Relaxed structures from a DFT study of the I2 stacking fault on (0001) in a random wurtzite Ga0.833Al0.167N alloy

They can include metastable forms and reference structures, such as a clean host or a free molecule. Learned potentials proposed many of the starting structures, and made any amorphous part.

The alloy (Al12Ga60N72), relaxed in r2SCAN:
144
Lattice="9.5101 -5.4907 0 0 10.9813 0 0 1.8302 15.4763" pbc="T T T"
Al 6.339 -1.817 0.322
Ga 9.496 -1.835 0.323
Ga 1.597 0.924 0.306
Al 4.756 0.915 0.313
Ga 7.902 0.904 0.333
Ga 3.175 3.643 0.311
Ga 6.336 3.648 0.328
Ga 9.508 3.658 0.32
Ga 1.58 6.402 0.322
Ga 4.763 6.412 0.32
Ga 7.928 6.418 0.312
Ga 3.186 9.162 0.323
N 6.381 -1.807 2.223
N 4.787 0.944 2.221
N 9.469 -1.808 2.278
N 1.59 0.926 2.253
N 7.881 0.89 2.292
N 6.339 3.61 2.279
N 3.164 3.658 2.256
N 1.577 6.405 2.267
N 4.762 6.402 2.268
N 7.93 6.402 2.259
N 0 9.145 2.266
N 3.18 9.161 2.269
Ga 4.779 -0.898 2.881
Al 7.916 -0.912 2.883
Ga 0.001 1.837 2.908
Ga 3.184 1.828 2.906
Al 6.336 1.817 2.882
Ga 9.489 1.819 2.903
Ga 1.577 4.57 2.906
Ga 4.757 4.564 2.907
Ga 7.917 4.567 2.899
Ga 3.169 7.322 2.9
Ga 6.348 7.338 2.889
Ga 1.585 10.073 2.904
N 4.763 -0.905 4.834
N 7.931 -0.921 4.78
N 6.333 1.824 4.778
N 7.915 4.571 4.843
N 3.168 7.327 4.843
N 6.344 7.32 4.837
N 0.038 1.809 4.859
N 9.506 1.829 4.851
N 3.136 1.852 4.869
N 4.714 4.547 4.859
N 1.621 4.553 4.859
N 1.585 10.118 4.856
Ga 6.351 -1.827 5.476
Al 1.593 0.926 5.47
Ga 4.752 0.93 5.477
Ga 7.909 0.906 5.472
Ga 6.329 3.643 5.475
Ga 0.001 3.66 5.473
Al 3.164 3.653 5.472
Ga 1.585 6.399 5.481
Ga 4.754 6.397 5.475
Ga 7.933 6.402 5.481
Ga 0.003 9.159 5.481
Ga 3.17 9.164 5.471
N 6.383 -1.815 7.43
N 9.466 -1.804 7.427
N 1.59 0.923 7.367
N 4.798 0.941 7.432
N 7.878 0.886 7.436
N 6.34 3.603 7.427
N 3.167 3.666 7.37
N 9.506 3.657 7.426
N 1.574 6.412 7.427
N 4.761 6.405 7.421
N 7.926 6.393 7.427
N 3.181 9.159 7.418
Ga 4.773 -0.907 8.048
Al 7.922 -0.909 8.044
Ga 0.006 1.837 8.046
Ga 3.176 1.836 8.037
Ga 1.58 4.572 8.046
Ga 4.759 4.565 8.05
Ga 1.586 10.077 8.045
Al 6.349 1.822 8.054
Ga 9.483 1.821 8.061
Ga 7.911 4.56 8.071
Ga 3.169 7.323 8.057
Ga 6.347 7.324 8.065
N 7.924 -0.919 9.941
N 4.761 -0.916 9.996
N 0.009 1.828 9.998
N 3.177 1.84 9.991
N 6.379 1.857 9.959
N 9.458 1.854 10.019
N 1.589 4.58 9.995
N 4.798 4.601 10.006
N 7.881 4.55 10.034
N 3.166 7.32 10.006
N 6.348 7.274 10.022
N 1.581 10.071 9.994
Ga 7.928 -2.74 10.635
Ga 3.173 0.003 10.635
Ga 6.35 0.015 10.615
Ga 9.5 0.001 10.633
Ga 4.772 2.753 10.63
Al 7.91 2.751 10.632
Ga 3.183 5.483 10.644
Al 6.347 5.484 10.636
Ga 9.493 5.482 10.633
Ga 1.57 8.234 10.633
Ga 4.764 8.23 10.639
Ga 1.591 2.752 10.654
N 7.913 2.738 12.53
N 6.345 5.492 12.531
N 7.971 -2.714 12.595
N 3.171 0.006 12.586
N 6.335 0.009 12.564
N 9.505 -0.049 12.589
N 1.589 2.794 12.618
N 4.712 2.765 12.586
N 3.174 5.438 12.601
N 1.582 8.222 12.582
N 4.763 8.234 12.588
N 0.002 10.982 12.581
Ga 6.352 -1.819 13.225
Ga 1.584 0.931 13.219
Ga 4.757 0.928 13.234
Ga 7.927 0.912 13.215
Al 0.012 3.661 13.22
Al 3.169 3.653 13.227
Ga 6.331 3.661 13.21
Ga 9.497 3.652 13.213
Ga 1.584 6.383 13.216
Ga 4.758 6.394 13.213
Ga 7.922 6.414 13.21
Ga 3.168 9.149 13.22
N 3.217 3.631 15.126
N 0.007 3.662 15.115
N 6.34 -1.774 15.179
N 1.589 0.913 15.163
N 4.798 0.942 15.198
N 7.887 0.896 15.167
N 6.303 3.639 15.162
N 9.49 3.649 15.162
N 1.581 6.396 15.163
N 4.761 6.409 15.159
N 7.915 6.407 15.158
N 3.169 9.156 15.165

The alloy (Al12Ga60N72), relaxed in r2SCAN:
144
Lattice="9.5101 -5.4907 0 0 10.9813 0 1.585 -0.9151 15.4763" pbc="T T T"
Ga 7.927 -4.565 0.312
Ga 3.186 -1.819 0.322
Al 6.339 -1.817 0.321
Ga 9.497 -1.835 0.322
Ga 1.598 0.924 0.306
Al 4.757 0.916 0.313
Ga 7.903 0.903 0.333
Ga 3.177 3.643 0.311
Ga 6.336 3.647 0.328
Ga 9.508 3.657 0.32
Ga 1.581 6.401 0.321
Ga 4.763 6.411 0.321
N 6.38 -1.806 2.223
N 4.787 0.945 2.221
N 3.181 -1.821 2.269
N 9.469 -1.808 2.277
N 1.591 0.926 2.253
N 7.881 0.891 2.291
N 6.339 3.61 2.28
N 3.164 3.657 2.256
N 9.511 3.654 2.266
N 1.577 6.405 2.267
N 4.761 6.401 2.269
N 7.93 6.401 2.26
Ga 9.512 -3.654 2.907
Ga 6.348 -3.643 2.889
Ga 1.585 -0.908 2.904
Ga 4.779 -0.897 2.881
Al 7.916 -0.911 2.882
Ga 3.184 1.828 2.907
Al 6.336 1.817 2.882
Ga 9.49 1.818 2.903
Ga 1.577 4.57 2.905
Ga 4.756 4.563 2.908
Ga 7.917 4.566 2.899
Ga 3.169 7.323 2.9
N 6.343 -3.659 4.839
N 4.763 -0.903 4.833
N 7.932 -0.92 4.779
N 6.334 1.824 4.778
N 9.507 1.827 4.85
N 7.916 4.569 4.844
N 3.167 7.328 4.844
N 9.548 -3.681 4.859
N 1.586 -0.864 4.856
N 3.136 1.852 4.87
N 4.712 4.546 4.861
N 1.619 4.553 4.857
Ga 7.933 -4.58 5.478
Ga 3.171 -1.816 5.472
Ga 6.352 -1.822 5.477
Ga 9.509 -1.83 5.473
Al 1.592 0.925 5.47
Ga 4.752 0.931 5.477
Ga 7.91 0.906 5.472
Ga 6.33 3.643 5.475
Al 3.16 3.653 5.472
Ga 9.516 3.665 5.482
Ga 1.585 6.398 5.482
Ga 4.753 6.397 5.474
N 3.184 -1.82 7.419
N 6.385 -1.805 7.432
N 9.462 -1.804 7.427
N 1.588 0.921 7.366
N 4.798 0.945 7.432
N 7.879 0.889 7.435
N 6.34 3.606 7.429
N 3.156 3.666 7.37
N 9.512 3.651 7.428
N 1.576 6.41 7.428
N 4.76 6.403 7.419
N 7.923 6.391 7.424
Ga 9.512 -3.657 8.04
Ga 3.174 1.835 8.036
Ga 4.752 4.561 8.043
Ga 6.345 -3.652 8.051
Ga 1.589 -0.905 8.05
Ga 4.773 -0.901 8.053
Al 7.924 -0.903 8.053
Al 6.35 1.824 8.054
Ga 9.486 1.816 8.067
Ga 1.572 4.572 8.055
Ga 7.918 4.558 8.065
Ga 3.171 7.325 8.054
N 6.344 -3.66 9.998
N 9.51 -3.666 9.99
N 1.59 -0.915 10.001
N 4.764 -0.904 10.004
N 7.965 -0.887 9.958
N 3.171 1.838 9.987
N 9.467 1.802 10.032
N 6.388 1.855 9.957
N 7.931 4.524 10.022
N 1.54 4.596 10.014
N 4.75 4.571 9.995
N 3.167 7.322 10.001
Ga 4.757 -2.741 10.641
Ga 7.929 -2.725 10.621
Ga 6.361 0.016 10.626
Al 9.5 0.002 10.628
Ga 1.581 2.749 10.641
Ga 4.775 2.733 10.63
Al 7.928 2.733 10.629
Ga 3.159 5.485 10.634
Ga 6.347 5.484 10.635
Ga 9.508 5.487 10.646
Ga 1.567 8.226 10.632
Ga 3.173 0.009 10.653
N 9.5 -0.008 12.527
N 7.928 2.745 12.525
N 9.553 -5.462 12.603
N 4.755 -2.737 12.59
N 7.917 -2.732 12.57
N 6.298 0.025 12.582
N 3.172 0.051 12.618
N 1.582 2.699 12.596
N 4.761 2.692 12.59
N 3.169 5.476 12.583
N 6.346 5.49 12.585
N 1.586 8.237 12.581
Ga 7.934 -4.563 13.226
Ga 3.166 -1.813 13.219
Ga 6.34 -1.813 13.235
Ga 9.512 -1.832 13.217
Al 1.595 0.916 13.223
Al 4.754 0.909 13.224
Ga 7.918 0.915 13.208
Ga 3.173 3.637 13.215
Ga 6.344 3.648 13.209
Ga 9.504 3.667 13.211
Ga 1.573 6.397 13.212
Ga 4.754 6.405 13.222
N 1.592 0.915 15.116
N 4.803 0.886 15.124
N 7.924 -4.52 15.18
N 3.173 -1.832 15.163
N 6.383 -1.802 15.199
N 9.473 -1.85 15.168
N 7.889 0.893 15.161
N 3.169 3.649 15.163
N 6.346 3.663 15.156
N 9.499 3.659 15.159
N 1.567 6.393 15.161
N 4.755 6.41 15.166

The alloy (Al12Ga60N72), relaxed in r2SCAN:
144
Lattice="9.5101 -5.4907 0 0 10.9813 0 -1.585 -0.9151 15.4761" pbc="T T T"
Ga 7.928 -4.564 0.313
Ga 3.183 -1.821 0.322
Al 6.338 -1.817 0.321
Ga 1.595 0.924 0.306
Al 4.756 0.916 0.313
Ga 7.903 0.904 0.333
Ga 3.176 3.643 0.311
Ga 6.336 3.646 0.328
Ga -0.014 3.657 0.323
Ga 1.581 6.401 0.322
Ga 4.762 6.41 0.321
Ga -0.002 9.148 0.32
N 6.381 -1.806 2.223
N 4.788 0.945 2.22
N 7.931 -4.58 2.261
N 3.18 -1.821 2.269
N 1.59 0.926 2.253
N 7.881 0.891 2.291
N 6.339 3.61 2.279
N -0.042 3.683 2.278
N 3.165 3.658 2.256
N 1.578 6.405 2.268
N 4.761 6.4 2.268
N 0.001 9.145 2.267
Ga 6.347 -3.643 2.888
Ga 1.586 -0.907 2.905
Ga 4.779 -0.898 2.879
Al 7.916 -0.911 2.882
Ga 0.002 1.838 2.908
Ga 3.184 1.828 2.905
Al 6.337 1.818 2.883
Ga 1.577 4.569 2.905
Ga 4.758 4.563 2.908
Ga 7.917 4.567 2.9
Ga -0.021 7.309 2.904
Ga 3.17 7.323 2.901
N 6.342 -3.66 4.837
N 4.762 -0.904 4.831
N 7.931 -0.919 4.78
N 6.334 1.824 4.778
N 7.915 4.57 4.845
N 3.17 7.328 4.845
N 1.587 -0.862 4.857
N 0.039 1.811 4.861
N 3.136 1.851 4.867
N 4.715 4.544 4.861
N 1.62 4.551 4.857
N -0.004 7.318 4.851
Ga 7.933 -4.577 5.476
Ga 3.173 -1.815 5.474
Ga 6.35 -1.823 5.475
Al 1.594 0.928 5.472
Ga 4.751 0.93 5.475
Ga 7.908 0.906 5.475
Ga 6.331 3.641 5.479
Ga -0.002 3.662 5.476
Al 3.163 3.651 5.471
Ga 1.588 6.397 5.478
Ga 4.754 6.394 5.476
Ga 0.006 9.159 5.478
N 7.925 -4.583 7.42
N 3.186 -1.819 7.424
N 6.381 -1.808 7.427
N 1.591 0.927 7.371
N 4.796 0.941 7.426
N 7.878 0.891 7.441
N 6.345 3.6 7.435
N -0.051 3.693 7.432
N 3.164 3.663 7.367
N 1.58 6.408 7.421
N 4.762 6.396 7.423
N 0.003 9.148 7.422
Ga 1.588 -0.901 8.049
Ga 0.002 1.84 8.044
Ga 3.179 1.837 8.043
Ga 1.58 4.57 8.045
Ga -0.018 7.311 8.048
Ga 6.344 -3.653 8.052
Ga 4.775 -0.901 8.059
Al 7.915 -0.904 8.055
Al 6.342 1.816 8.063
Ga 4.757 4.555 8.053
Ga 7.92 4.566 8.057
Ga 3.172 7.322 8.053
N 6.334 -3.663 9.999
N 1.589 -0.902 9.999
N 4.791 -0.888 10.016
N 7.877 -0.89 9.962
N 0.003 1.838 9.993
N 6.3 1.802 9.975
N 3.212 1.855 10.001
N 4.761 4.522 10.013
N 1.583 4.569 9.998
N 7.926 4.573 10.007
N -0.007 7.319 9.997
N 3.172 7.319 9.999
Ga 4.754 -2.732 10.637
Ga 7.919 -2.732 10.631
Ga 3.18 0.013 10.641
Al 6.339 0.011 10.62
Ga 1.599 2.736 10.643
Al 4.77 2.73 10.621
Ga 7.903 2.731 10.627
Ga -0.015 5.481 10.624
Ga 3.18 5.48 10.635
Ga 6.335 5.487 10.646
Ga 1.583 8.239 10.636
Ga -0.001 0.01 10.655
N 6.337 -0.003 12.521
N 4.766 2.743 12.519
N 7.922 -2.787 12.588
N 4.746 -2.735 12.581
N 3.125 0.024 12.595
N 0.001 0.052 12.619
N 1.591 2.693 12.6
N 7.925 2.744 12.576
N -0.002 5.474 12.575
N 3.18 5.487 12.584
N 6.383 5.52 12.603
N 1.584 8.243 12.586
Al 7.935 -4.571 13.22
Ga 3.168 -1.815 13.24
Ga 6.343 -1.829 13.214
Al 1.582 0.91 13.23
Ga 4.751 0.914 13.206
Ga 7.917 0.907 13.212
Ga 0.002 3.638 13.217
Ga 3.178 3.645 13.207
Ga 6.337 3.667 13.211
Ga 1.584 6.403 13.216
Ga 4.765 6.416 13.231
Ga -0.004 9.168 13.216
N 7.931 -4.573 15.114
N 1.63 0.886 15.129
N 4.754 -4.521 15.183
N 3.21 -1.804 15.202
N 6.302 -1.848 15.166
N 4.719 0.893 15.16
N 7.907 0.903 15.161
N -0.003 3.65 15.163
N 3.177 3.662 15.155
N 6.33 3.66 15.159
N 1.584 6.409 15.162
N 0.002 9.149 15.161

The alloy (Al12Ga60N72), relaxed in r2SCAN:
144
Lattice="9.5101 -5.4907 0 0 10.9813 0 1.585 0.9151 15.4757" pbc="T T T"
Al 6.336 -1.818 0.327
Ga 9.492 -1.833 0.319
Ga 1.599 0.926 0.3
Al 4.754 0.914 0.318
Ga 7.9 0.903 0.326
Ga 3.174 3.643 0.311
Ga 6.335 3.644 0.321
Ga 9.513 3.66 0.324
Ga 1.582 6.402 0.323
Ga 4.763 6.409 0.317
Ga 7.928 6.418 0.314
Ga 3.188 9.162 0.318
N 6.38 -1.806 2.226
N 1.591 0.928 2.248
N 4.787 0.944 2.222
N 9.468 -1.807 2.274
N 7.881 0.891 2.287
N 6.339 3.609 2.274
N 3.164 3.657 2.255
N 9.513 3.656 2.269
N 1.579 6.405 2.268
N 4.762 6.4 2.265
N 7.931 6.403 2.261
N 3.182 9.161 2.266
Ga 9.513 -3.652 2.906
Ga 4.779 -0.898 2.882
Al 7.916 -0.91 2.881
Ga 3.183 1.828 2.906
Al 6.337 1.818 2.879
Ga 9.49 1.819 2.9
Ga 1.577 4.57 2.903
Ga 4.758 4.563 2.904
Ga 7.917 4.567 2.896
Ga 3.171 7.323 2.899
Ga 6.347 7.338 2.889
Ga 1.587 10.075 2.903
N 4.763 -0.903 4.834
N 7.932 -0.919 4.778
N 6.334 1.824 4.775
N 9.507 1.828 4.848
N 7.915 4.57 4.841
N 3.17 7.328 4.843
N 6.342 7.322 4.838
N 9.549 -3.68 4.858
N 3.136 1.851 4.868
N 4.714 4.546 4.856
N 1.62 4.552 4.856
N 1.586 10.119 4.855
Ga 6.353 -1.822 5.476
Ga 9.51 -1.829 5.474
Al 1.592 0.926 5.469
Ga 4.754 0.932 5.477
Ga 7.909 0.907 5.471
Ga 6.329 3.642 5.473
Al 3.164 3.652 5.469
Ga 9.514 3.667 5.478
Ga 1.587 6.398 5.476
Ga 4.754 6.395 5.475
Ga 7.933 6.402 5.475
Ga 3.171 9.166 5.472
N 6.385 -1.805 7.429
N 9.464 -1.8 7.429
N 1.588 0.923 7.365
N 4.801 0.944 7.431
N 7.879 0.89 7.435
N 6.34 3.601 7.426
N 3.166 3.662 7.364
N 9.507 3.655 7.425
N 1.578 6.408 7.421
N 4.761 6.399 7.422
N 7.923 6.395 7.42
N 3.182 9.162 7.419
Ga 9.511 -3.654 8.041
Ga 3.176 1.834 8.037
Ga 1.585 4.569 8.046
Ga 1.584 10.078 8.048
Ga 4.774 -0.901 8.052
Al 7.924 -0.902 8.055
Al 6.351 1.822 8.062
Ga 9.49 1.818 8.056
Ga 4.756 4.556 8.052
Ga 7.911 4.562 8.063
Ga 3.17 7.324 8.053
Ga 6.345 7.331 8.053
N 9.505 -3.661 9.987
N 4.759 -0.904 10
N 7.931 -0.867 9.959
N 3.175 1.827 9.985
N 9.471 1.806 10.008
N 6.384 1.851 9.97
N 4.791 4.543 10.007
N 1.6 4.568 9.995
N 7.877 4.551 10.016
N 3.167 7.319 9.997
N 6.339 7.33 9.998
N 1.572 10.069 9.996
Ga 6.356 -1.814 10.627
Ga 9.505 -1.823 10.625
Ga 1.584 0.923 10.637
Ga 4.779 0.934 10.629
Al 7.915 0.917 10.603
Al 6.337 3.638 10.62
Ga 9.493 3.652 10.628
Ga 1.575 6.405 10.628
Ga 4.757 6.394 10.625
Ga 7.92 6.398 10.629
Ga 3.169 9.157 10.629
Ga 3.181 3.652 10.65
N 7.926 0.908 12.504
N 6.291 3.631 12.526
N 9.556 -1.855 12.582
N 6.348 -1.819 12.579
N 1.585 0.964 12.59
N 4.765 0.963 12.588
N 3.177 3.608 12.614
N 9.501 3.663 12.579
N 1.585 6.4 12.578
N 4.749 6.4 12.573
N 7.921 6.408 12.579
N 3.167 9.163 12.577
Ga 7.938 -2.738 13.223
Ga 3.175 0.02 13.207
Ga 6.348 0.017 13.222
Ga 9.5 -0.007 13.205
Al 1.596 2.749 13.211
Al 4.759 2.747 13.213
Ga 7.902 2.736 13.194
Ga 3.167 5.47 13.214
Ga 6.336 5.47 13.197
Ga 9.515 5.499 13.215
Ga 1.58 8.235 13.217
Ga 4.756 8.237 13.209
N 1.59 2.748 15.107
N 4.806 2.718 15.116
N 6.342 5.489 15.148
N 7.924 -2.69 15.179
N 3.176 -0.001 15.156
N 6.385 0.029 15.191
N 9.463 -0.022 15.16
N 7.879 2.718 15.152
N 3.165 5.481 15.163
N 9.505 5.491 15.164
N 1.569 8.227 15.166
N 4.755 8.24 15.157

The alloy (Al12Ga60N72), relaxed in r2SCAN:
144
Lattice="9.5101 -5.4907 0 0 10.9813 0 -1.585 0.9151 15.4759" pbc="T T T"
Ga 7.929 -4.568 0.309
Ga 3.189 -1.819 0.323
Al 6.34 -1.817 0.327
Ga 1.599 0.922 0.305
Al 4.756 0.917 0.321
Ga 7.903 0.902 0.327
Ga 3.171 3.646 0.309
Ga 6.335 3.649 0.326
Ga -0.014 3.654 0.319
Ga 1.58 6.402 0.315
Ga 4.764 6.415 0.322
Ga 0.001 9.144 0.316
N 6.381 -1.806 2.226
N 4.786 0.946 2.224
N 3.181 -1.82 2.269
N 1.59 0.926 2.251
N 7.882 0.891 2.288
N 6.338 3.611 2.278
N -0.042 3.682 2.274
N 3.162 3.658 2.254
N 1.576 6.405 2.262
N 4.761 6.403 2.269
N 7.93 6.401 2.257
N 0.001 9.144 2.263
Ga 6.348 -3.643 2.889
Ga 1.585 -0.908 2.903
Ga 4.779 -0.897 2.882
Al 7.917 -0.91 2.88
Ga 0.001 1.837 2.905
Ga 3.182 1.829 2.906
Al 6.337 1.818 2.88
Ga 1.575 4.571 2.903
Ga 4.756 4.564 2.904
Ga 7.917 4.566 2.896
Ga -0.021 7.309 2.901
Ga 3.168 7.323 2.898
N 6.343 -3.66 4.837
N 4.763 -0.903 4.834
N 7.933 -0.919 4.777
N 6.334 1.824 4.776
N 7.916 4.57 4.841
N -0.003 7.319 4.849
N 3.168 7.328 4.842
N 1.585 -0.863 4.855
N 0.038 1.811 4.857
N 3.136 1.851 4.868
N 4.714 4.546 4.857
N 1.62 4.552 4.856
Ga 7.933 -4.579 5.475
Ga 3.171 -1.816 5.471
Ga 6.354 -1.823 5.475
Al 1.592 0.926 5.468
Ga 4.754 0.931 5.477
Ga 7.909 0.906 5.472
Ga 6.33 3.643 5.473
Ga -0.001 3.661 5.473
Al 3.163 3.652 5.469
Ga 1.586 6.398 5.478
Ga 4.754 6.395 5.474
Ga 0.004 9.158 5.479
N 3.183 -1.82 7.418
N 6.387 -1.806 7.428
N 1.588 0.922 7.364
N 4.801 0.943 7.432
N 7.879 0.889 7.435
N 6.34 3.603 7.426
N -0.047 3.689 7.428
N 3.164 3.663 7.365
N 1.578 6.409 7.422
N 4.761 6.4 7.421
N 7.924 6.396 7.419
N -0.002 9.147 7.426
Ga 1.587 -0.903 8.049
Ga 0.002 1.836 8.043
Ga 3.175 1.834 8.034
Ga 1.579 4.57 8.045
Ga 6.346 -3.651 8.052
Ga 4.776 -0.905 8.051
Al 7.924 -0.903 8.057
Al 6.351 1.823 8.061
Ga 4.755 4.557 8.051
Ga 7.912 4.565 8.062
Ga -0.021 7.309 8.056
Ga 3.171 7.324 8.054
N 6.341 -3.656 9.996
N 1.578 -0.912 9.998
N 4.766 -0.912 9.999
N 7.931 -0.868 9.961
N -0.001 1.828 9.99
N 3.176 1.829 9.982
N 6.384 1.853 9.969
N 4.789 4.544 10.008
N 1.588 4.57 9.993
N 7.881 4.556 10.015
N -0.041 7.299 10.008
N 3.167 7.32 9.999
Ga 3.174 -1.824 10.635
Ga 6.361 -1.823 10.632
Ga 1.59 0.922 10.642
Ga 4.778 0.929 10.616
Al 7.914 0.917 10.603
Al 6.339 3.642 10.612
Ga -0.009 3.664 10.636
Ga 3.172 3.658 10.638
Ga 1.572 6.407 10.626
Ga 4.757 6.396 10.628
Ga 7.922 6.4 10.636
Ga -0.014 9.145 10.626
N 7.921 0.905 12.507
N 6.328 3.658 12.515
N 7.925 -4.532 12.591
N 6.394 -1.856 12.588
N 3.175 -1.817 12.585
N 4.764 0.916 12.565
N 1.592 0.961 12.597
N 0.002 3.608 12.604
N 3.122 3.639 12.591
N 1.575 6.405 12.574
N 4.749 6.408 12.578
N -0.004 9.16 12.575
Ga 4.77 -2.736 13.221
Al 7.939 -2.748 13.213
Ga 0.002 0.015 13.211
Ga 3.176 0.017 13.233
Ga 6.348 -0.009 13.207
Al 1.58 2.746 13.221
Ga 4.745 2.75 13.21
Ga 7.912 2.736 13.189
Ga -0.013 5.474 13.197
Ga 3.162 5.486 13.213
Ga 6.343 5.487 13.2
Ga 1.583 8.24 13.214
N 7.934 -2.747 15.108
N 1.632 2.718 15.122
N 7.906 2.731 15.144
N -0.009 5.482 15.149
N 4.758 -2.689 15.178
N 0.007 -0.004 15.158
N 3.216 0.03 15.2
N 6.302 -0.023 15.162
N 4.716 2.724 15.165
N 3.172 5.497 15.16
N 6.334 5.485 15.152
N 1.585 8.242 15.161

The alloy (Al12Ga60N72), relaxed in r2SCAN:
144
Lattice="9.5101 -5.4907 0 0 10.9813 0 0 -1.8302 15.4756" pbc="T T T"
Ga 7.929 -4.567 0.306
Ga 3.186 -1.818 0.323
Al 6.338 -1.822 0.327
Ga 9.497 -1.836 0.324
Ga 1.601 0.925 0.305
Al 4.757 0.916 0.321
Ga 7.902 0.902 0.329
Ga 3.176 3.647 0.309
Ga 6.336 3.65 0.322
Ga 9.508 3.66 0.315
Ga 1.578 6.405 0.318
Ga 4.762 6.414 0.319
N 6.38 -1.809 2.226
N 4.787 0.944 2.224
N 7.931 -4.581 2.255
N 3.18 -1.821 2.269
N 9.469 -1.809 2.278
N 1.591 0.926 2.251
N 7.881 0.89 2.289
N 6.339 3.611 2.274
N 3.165 3.658 2.254
N 1.576 6.405 2.265
N 4.761 6.401 2.267
N 0 9.145 2.262
Ga 6.348 -3.645 2.889
Ga 1.585 -0.908 2.902
Ga 4.779 -0.899 2.882
Al 7.916 -0.912 2.881
Ga 0.002 1.836 2.905
Ga 3.184 1.829 2.906
Al 6.337 1.818 2.879
Ga 9.489 1.819 2.9
Ga 1.577 4.57 2.904
Ga 4.758 4.564 2.904
Ga 7.917 4.566 2.896
Ga 3.169 7.322 2.898
N 6.343 -3.661 4.837
N 4.763 -0.903 4.834
N 7.932 -0.919 4.779
N 6.334 1.824 4.775
N 9.506 1.829 4.848
N 7.915 4.57 4.841
N 3.169 7.327 4.842
N 1.585 -0.863 4.854
N 0.038 1.81 4.857
N 3.136 1.851 4.868
N 4.714 4.546 4.857
N 1.62 4.553 4.857
Ga 7.934 -4.579 5.475
Ga 3.171 -1.817 5.47
Ga 6.353 -1.824 5.475
Al 1.592 0.925 5.468
Ga 4.753 0.932 5.477
Ga 7.909 0.907 5.471
Ga 6.329 3.642 5.473
Ga -0.001 3.661 5.473
Al 3.164 3.652 5.47
Ga 1.586 6.399 5.478
Ga 4.754 6.396 5.475
Ga 0.004 9.158 5.478
N 7.926 -4.586 7.42
N 3.183 -1.821 7.416
N 6.385 -1.807 7.428
N 9.463 -1.802 7.43
N 1.588 0.921 7.364
N 4.799 0.943 7.432
N 7.878 0.892 7.435
N 6.34 3.602 7.426
N 3.165 3.663 7.366
N 9.508 3.655 7.424
N 1.578 6.412 7.423
N 4.762 6.402 7.423
Ga 1.587 -0.906 8.048
Ga 4.773 -0.904 8.049
Ga 0.004 1.834 8.045
Ga 3.172 1.833 8.037
Ga 1.581 4.572 8.042
Ga 4.757 4.559 8.05
Ga 6.349 -3.652 8.055
Al 7.921 -0.901 8.053
Al 6.348 1.822 8.063
Ga 9.488 1.82 8.058
Ga 7.913 4.562 8.06
Ga 3.172 7.326 8.057
N 6.35 -3.657 10.002
N 1.579 -0.919 9.994
N 4.761 -0.909 9.994
N 7.925 -0.863 9.954
N 0.004 1.827 9.995
N 3.168 1.829 9.987
N 9.466 1.811 10.013
N 6.375 1.852 9.974
N 4.793 4.549 10.004
N 1.59 4.576 9.988
N 7.883 4.551 10.01
N 3.171 7.322 10.003
Ga 7.931 -4.591 10.639
Ga 3.176 -1.824 10.643
Ga 6.356 -1.819 10.623
Ga 9.498 -1.819 10.616
Ga 4.769 0.927 10.625
Al 7.908 0.92 10.604
Al 6.34 3.644 10.611
Ga 3.175 3.662 10.627
Ga 9.496 3.657 10.635
Ga 1.572 6.41 10.627
Ga 4.762 6.398 10.632
Ga 1.589 0.909 10.651
N 7.909 0.915 12.509
N 6.333 3.659 12.514
N 7.977 -4.606 12.593
N 3.178 -1.786 12.598
N 6.351 -1.834 12.57
N 9.507 -1.837 12.568
N 1.594 0.862 12.614
N 4.712 0.895 12.581
N 3.162 3.659 12.574
N 1.577 6.416 12.576
N 4.759 6.413 12.583
N 0 9.196 12.59
Ga 7.928 -2.762 13.22
Ga 4.76 -2.734 13.232
Al 0.016 -0.003 13.215
Al 3.173 -0.001 13.221
Ga 6.331 0.002 13.208
Ga 9.492 0.002 13.199
Ga 1.581 2.726 13.21
Ga 4.756 2.743 13.2
Ga 7.92 2.748 13.186
Ga 3.165 5.494 13.214
Ga 6.352 5.487 13.21
Ga 1.586 8.253 13.211
N 0.009 0 15.11
N 3.222 -0.026 15.123
N 7.915 2.744 15.141
N 4.761 2.754 15.15
N 6.341 -5.439 15.169
N 7.885 -2.77 15.172
N 4.8 -2.717 15.2
N 6.3 -0.021 15.162
N 9.488 -0.008 15.152
N 1.58 2.738 15.159
N 3.168 5.497 15.161
N 1.59 8.235 15.158
